Relaxed surfaces of Zr4CuO2 (Cmcm)

Miller indices refer to the conventional cell with roughly a = 3.4 Å, b = 11.1 Å, c = 11.4 Å. A slab's termination, or an adsorbate's site, needn't be the most stable one. Unless it was free, the lattice is the bulk crystal's, which may come from another functional.

A (010) slab with O4 beyond the crystal's formula (10 Cu, 24 O and 40 Zr atoms), relaxed in r2SCAN:
74
Lattice="3.3948 0 0 0 22.7118 0 0 0 28.7566" pbc="T T F"
Cu 1.697 2.844 7.728
O 0 17.81 7.749
O 0 6.498 7.779
O 0 10.579 7.762
O 0 21.894 7.77
Zr 0 8.509 8.219
Zr 0 19.88 8.211
Zr 1.697 0.008 8.772
Zr 1.697 5.673 8.783
Zr 1.697 11.246 8.811
Zr 1.697 17.143 8.798
Zr 0 14.192 9.629
Zr 0 2.841 9.681
O 0 0.667 10.193
O 0 5.017 10.202
Cu 1.697 8.548 10.173
O 0 12.059 10.212
O 0 16.324 10.201
Cu 1.697 19.844 10.168
Zr 0 6.926 11.518
Zr 0 10.143 11.539
Zr 0 18.241 11.518
Zr 0 21.468 11.499
Zr 1.697 1.173 11.748
Zr 1.697 15.817 11.748
Zr 1.697 4.509 11.751
Zr 1.697 12.57 11.753
Cu 0 2.838 13.003
O 1.697 6.418 13.025
O 1.697 10.646 13.037
Cu 0 14.197 13.049
O 1.697 17.742 13.017
O 1.697 21.973 13.006
Zr 1.697 8.527 13.693
Zr 1.697 19.862 13.66
Zr 0 5.678 14.378
Zr 0 11.381 14.387
Zr 0 17.034 14.378
Zr 0 22.687 14.369
Zr 1.697 2.828 15.063
Zr 1.697 14.206 15.096
O 1.697 0.709 15.72
O 1.697 4.937 15.731
O 1.697 16.326 15.74
Cu 0 19.871 15.708
Cu 0 8.518 15.754
O 1.697 12.095 15.751
Zr 1.697 6.846 17.006
Zr 1.697 10.183 17.009
Zr 1.697 18.251 17.009
Zr 1.697 21.498 17.004
Zr 0 1.212 17.218
Zr 0 4.43 17.239
Zr 0 15.826 17.239
Zr 0 12.599 17.257
O 0 22.009 18.545
Cu 1.697 2.808 18.583
O 0 6.339 18.555
O 0 10.688 18.564
Cu 1.697 14.224 18.589
O 0 17.744 18.555
Zr 0 8.515 19.075
Zr 0 19.875 19.128
Zr 1.697 0.11 19.946
Zr 1.697 5.683 19.974
Zr 1.697 11.348 19.984
Zr 1.697 16.925 19.959
Zr 0 2.847 20.537
Zr 0 14.188 20.546
O 0 0.777 20.994
O 0 4.858 20.978
Cu 1.697 8.512 21.028
O 0 12.174 20.987
O 0 16.258 21.007

A (010) slab with Zr4O4 beyond the crystal's formula (4 Cu, 12 O and 20 Zr atoms), relaxed in r2SCAN:
36
Lattice="3.3948 0 0 0 11.3559 0 0 0 28.7566" pbc="T T F"
O 0 6.461 7.754
O 0 10.572 7.754
Zr 0 8.517 8.194
Zr 1.697 5.786 8.809
Zr 1.697 11.248 8.809
Zr 0 2.839 9.629
O 0 0.7 10.206
O 0 4.977 10.206
Cu 1.697 8.517 10.168
Zr 0 6.905 11.52
Zr 0 10.128 11.52
Zr 1.697 1.206 11.747
Zr 1.697 4.472 11.747
Cu 0 2.839 13.033
O 1.697 6.398 13.019
O 1.697 10.636 13.019
Zr 1.697 8.517 13.675
Zr 0 0 14.378
Zr 0 5.678 14.378
Zr 1.697 2.839 15.082
O 1.697 0.72 15.737
O 1.697 4.958 15.737
Cu 0 8.517 15.724
Zr 1.697 6.884 17.01
Zr 1.697 10.15 17.01
Zr 0 1.228 17.237
Zr 0 4.45 17.237
Cu 1.697 2.839 18.589
O 0 6.378 18.55
O 0 10.655 18.55
Zr 0 8.517 19.128
Zr 1.697 0.108 19.947
Zr 1.697 5.57 19.947
Zr 0 2.839 20.563
O 0 0.784 21.003
O 0 4.894 21.003

A (010) slab with Zr8O6 beyond the crystal's formula (8 Cu, 22 O and 40 Zr atoms), relaxed in r2SCAN:
70
Lattice="6.7896 0 0 0 11.3559 0 0 0 28.7566" pbc="T T F"
O 3.395 10.509 7.71
O 0 6.399 7.779
O 3.395 6.356 7.754
O 0 10.576 7.893
Zr 3.395 8.427 8.063
Zr 0 8.451 8.176
Zr 1.695 5.712 8.837
Zr 5.095 5.712 8.837
Zr 1.75 11.156 8.816
Zr 5.04 11.156 8.816
Zr 3.395 2.788 9.647
Zr 0 2.832 9.657
Cu 1.764 8.458 10.082
Cu 5.025 8.458 10.082
O 3.395 0.643 10.234
O 3.395 4.942 10.204
O 0 4.977 10.252
Zr 0 6.924 11.522
Zr 3.395 6.882 11.547
Zr 0 10.044 11.54
Zr 3.395 10.094 11.509
Zr 1.71 1.203 11.714
Zr 5.08 1.203 11.714
Zr 1.704 4.476 11.759
Zr 5.085 4.476 11.759
Cu 0 2.836 13.01
Cu 3.395 2.819 13.022
O 1.684 6.401 13.03
O 5.106 6.401 13.03
O 1.719 10.634 12.998
O 5.071 10.634 12.998
Zr 1.698 8.518 13.695
Zr 5.092 8.518 13.695
Zr 0 11.352 14.345
Zr 3.395 0.004 14.412
Zr 0 5.682 14.385
Zr 3.395 5.674 14.371
Zr 1.697 2.838 15.061
Zr 5.093 2.838 15.061
O 1.711 4.954 15.727
O 5.079 4.954 15.727
Cu 0 8.536 15.735
Cu 3.395 8.52 15.747
O 1.676 0.722 15.758
O 5.113 0.722 15.758
Zr 1.691 6.88 16.998
Zr 5.099 6.88 16.998
Zr 1.685 10.153 17.042
Zr 5.104 10.153 17.042
Zr 0 1.262 17.248
Zr 3.395 1.312 17.216
Zr 3.395 4.432 17.235
Zr 0 4.474 17.21
O 3.395 6.379 18.505
O 0 10.713 18.523
O 0 6.414 18.552
Cu 1.631 2.897 18.675
Cu 5.159 2.897 18.675
Zr 3.395 8.523 19.099
Zr 0 8.567 19.11
Zr 1.645 0.2 19.941
Zr 5.145 0.2 19.941
Zr 1.7 5.644 19.919
Zr 5.089 5.644 19.919
Zr 3.395 2.905 20.58
Zr 0 2.929 20.693
O 3.395 0.78 20.864
O 0 0.847 21.046
O 0 5 21.003
O 3.395 4.957 20.977

A (010) slab with CuO2 beyond the crystal's formula (6 Cu, 12 O and 20 Zr atoms), relaxed in r2SCAN:
38
Lattice="3.3948 0 0 0 11.3559 0 0 0 28.7566" pbc="T T F"
Cu 1.697 2.839 7.718
O 0 6.498 7.768
O 0 10.536 7.768
Zr 0 8.517 8.247
Zr 1.697 0.001 8.769
Zr 1.697 5.677 8.769
Zr 0 2.839 9.672
O 0 0.669 10.194
O 0 5.009 10.194
Cu 1.697 8.517 10.182
Zr 0 6.905 11.517
Zr 0 10.129 11.517
Zr 1.697 1.181 11.752
Zr 1.697 4.497 11.752
Cu 0 2.839 13.02
O 1.697 6.405 13.023
O 1.697 10.629 13.023
Zr 1.697 8.517 13.675
Zr 0 0 14.378
Zr 0 5.678 14.378
Zr 1.697 2.839 15.081
O 1.697 0.727 15.734
O 1.697 4.951 15.734
Cu 0 8.517 15.736
Zr 1.697 6.859 17.004
Zr 1.697 10.175 17.004
Zr 0 1.227 17.24
Zr 0 4.451 17.24
Cu 1.697 2.839 18.574
O 0 6.347 18.562
O 0 10.687 18.562
Zr 0 8.517 19.085
Zr 1.697 5.679 19.987
Zr 1.697 11.355 19.987
Zr 0 2.839 20.51
O 0 0.82 20.989
O 0 4.858 20.989
Cu 1.697 8.517 21.038

A (010) slab with Zr4O2 beyond the crystal's formula (4 Cu, 10 O and 20 Zr atoms), relaxed in r2SCAN:
34
Lattice="3.3948 0 0 0 11.3559 0 0 0 28.7566" pbc="T T F"
O 0 6.335 7.764
O 0 10.521 7.803
Zr 0 8.391 8.098
Zr 1.697 5.679 8.847
Zr 1.697 11.067 8.81
Zr 0 2.826 9.668
Cu 1.697 8.42 10.062
O 0 4.963 10.256
Zr 0 6.898 11.538
Zr 0 10.049 11.536
Zr 1.697 1.225 11.692
Zr 1.697 4.485 11.774
Cu 0 2.829 13.011
O 1.697 6.409 13.038
O 1.697 10.638 12.989
Zr 1.697 8.52 13.704
Zr 0 0 14.378
Zr 0 5.678 14.378
Zr 1.697 2.836 15.053
O 1.697 4.947 15.719
Cu 0 8.527 15.745
O 1.697 0.717 15.768
Zr 1.697 6.87 16.983
Zr 1.697 10.131 17.065
Zr 0 1.307 17.221
Zr 0 4.458 17.219
O 0 6.393 18.501
Cu 1.697 2.936 18.695
Zr 0 8.529 19.089
Zr 1.697 0.289 19.947
Zr 1.697 5.676 19.909
Zr 0 2.965 20.658
O 0 0.835 20.953
O 0 5.021 20.993

A (010) slab with Zr8O4 beyond the crystal's formula (8 Cu, 20 O and 40 Zr atoms), relaxed in r2SCAN:
68
Lattice="6.7896 0 0 3.3948 11.3559 0 0 0 28.7566" pbc="T T F"
O 3.395 4.877 7.767
O 6.79 4.87 7.812
O 3.395 0.681 7.86
Zr 3.395 2.766 8
Zr 6.79 2.84 8.317
Zr 1.705 5.565 8.838
Zr 5.085 5.565 8.838
Zr 1.639 0.128 8.856
Zr 5.151 0.128 8.856
Zr 3.395 8.571 9.586
Zr 6.79 8.527 9.679
Cu 1.855 2.929 10.115
Cu 4.934 2.929 10.115
O 3.395 6.393 10.184
O 6.79 6.366 10.229
O 3.395 10.641 10.262
Zr 6.79 1.288 11.394
Zr 3.395 1.245 11.532
Zr 6.79 4.43 11.531
Zr 3.395 4.485 11.608
Zr 5.081 6.877 11.737
Zr 8.498 6.877 11.737
Zr 5.053 10.126 11.742
Zr 8.526 10.126 11.742
O 1.656 0.72 12.972
O 5.134 0.72 12.972
O 1.673 4.961 13.036
O 5.117 4.961 13.036
Cu 6.79 8.504 13.013
Cu 3.395 8.498 13.063
Zr 1.708 2.819 13.675
Zr 5.082 2.819 13.675
Zr 0 0 14.378
Zr 3.395 0 14.378
Zr 3.395 5.687 14.382
Zr 6.79 5.669 14.375
Zr 5.102 8.537 15.082
Zr 8.477 8.537 15.082
Cu 3.395 2.852 15.743
Cu 6.79 2.858 15.693
O 5.067 6.395 15.721
O 8.512 6.395 15.721
O 5.051 10.636 15.785
O 8.529 10.636 15.785
Zr 1.658 1.229 17.015
Zr 5.131 1.229 17.015
Zr 1.686 4.479 17.02
Zr 5.103 4.479 17.02
Zr 6.79 6.87 17.148
Zr 3.395 6.926 17.225
Zr 6.79 10.111 17.224
Zr 3.395 10.068 17.362
O 6.79 0.715 18.494
O 3.395 4.99 18.527
O 6.79 4.963 18.572
Cu 5.25 8.427 18.642
Cu 8.329 8.427 18.642
Zr 3.395 2.829 19.077
Zr 6.79 2.785 19.171
Zr 5.099 5.791 19.918
Zr 8.48 5.791 19.918
Zr 5.034 11.227 19.901
Zr 8.545 11.227 19.901
Zr 3.395 8.516 20.439
Zr 6.79 8.59 20.757
O 3.395 6.486 20.944
O 6.79 10.675 20.897
O 6.79 6.478 20.989

A (010) slab (10 Cu, 20 O and 40 Zr atoms), relaxed in r2SCAN:
70
Lattice="6.7896 0 0 3.3948 11.3559 0 0 0 28.7566" pbc="T T F"
Cu 5.079 8.574 7.705
O 3.387 4.888 7.758
O 6.811 4.868 7.806
O 3.422 0.708 7.864
Zr 3.424 2.786 8.008
Zr 6.775 2.851 8.304
Zr 1.694 0.058 8.85
Zr 5.174 0.13 8.827
Zr 1.716 5.576 8.821
Zr 5.094 5.625 8.82
Zr 3.365 8.56 9.62
Zr 6.809 8.529 9.681
Cu 1.854 2.928 10.097
Cu 4.945 2.919 10.114
O 3.408 6.38 10.187
O 6.78 6.364 10.213
O 3.409 10.646 10.245
Zr 6.799 1.291 11.382
Zr 3.392 1.246 11.53
Zr 6.786 4.428 11.521
Zr 3.399 4.479 11.592
Zr 8.487 6.864 11.737
Zr 8.528 10.148 11.749
Zr 5.084 6.865 11.754
Zr 5.039 10.133 11.78
O 1.658 0.723 12.972
O 5.133 0.729 12.972
O 1.681 4.951 13.032
O 5.11 4.96 13.039
Cu 6.793 8.507 13.013
Cu 3.381 8.484 13.056
Zr 1.707 2.818 13.673
Zr 5.087 2.818 13.674
Zr 0 0 14.378
Zr 3.395 0 14.378
Zr 3.39 5.688 14.387
Zr 6.795 5.668 14.37
Zr 5.098 8.537 15.083
Zr 8.477 8.538 15.084
Cu 3.391 2.849 15.744
Cu 6.804 2.872 15.701
O 5.074 6.396 15.717
O 8.503 6.405 15.725
O 5.051 10.627 15.785
O 8.527 10.633 15.784
Zr 1.657 1.208 17.007
Zr 5.145 1.223 16.977
Zr 1.697 4.492 17.019
Zr 5.1 4.491 17.003
Zr 3.398 6.928 17.236
Zr 6.785 6.877 17.165
Zr 6.792 10.11 17.226
Zr 3.386 10.065 17.375
O 6.776 0.71 18.511
O 3.405 4.991 18.544
O 6.776 4.976 18.569
Cu 5.24 8.437 18.643
Cu 8.33 8.428 18.66
Zr 3.375 2.826 19.076
Zr 6.82 2.796 19.137
Zr 5.091 5.731 19.936
Zr 8.468 5.78 19.936
Zr 5.01 11.226 19.93
Zr 8.49 11.297 19.907
Zr 3.409 8.505 20.453
Zr 6.761 8.57 20.748
O 6.762 10.648 20.892
O 3.373 6.488 20.951
O 6.797 6.468 20.998
Cu 5.106 2.782 21.052
